Relaxed crystal structures

Sr2Ge3O8 (C2/m), relaxed in r2SCAN:
{"group": "C2/m", "cell": {"a": 11.768, "b": 5.973, "c": 4.969, "beta": 109.83}, "sites": [["Sr", "4i", 0.2778, 0, 0.8312], ["Ge", "2a", 0, 0, 0], ["Ge", "4h", 0, 0.2639, 0.5], ["O", "4i", 0.0936, 0, 0.3969], ["O", "4i", 0.3983, 0, 0.5256], ["O", "8j", 0.0904, 0.218, 0.8828]]}
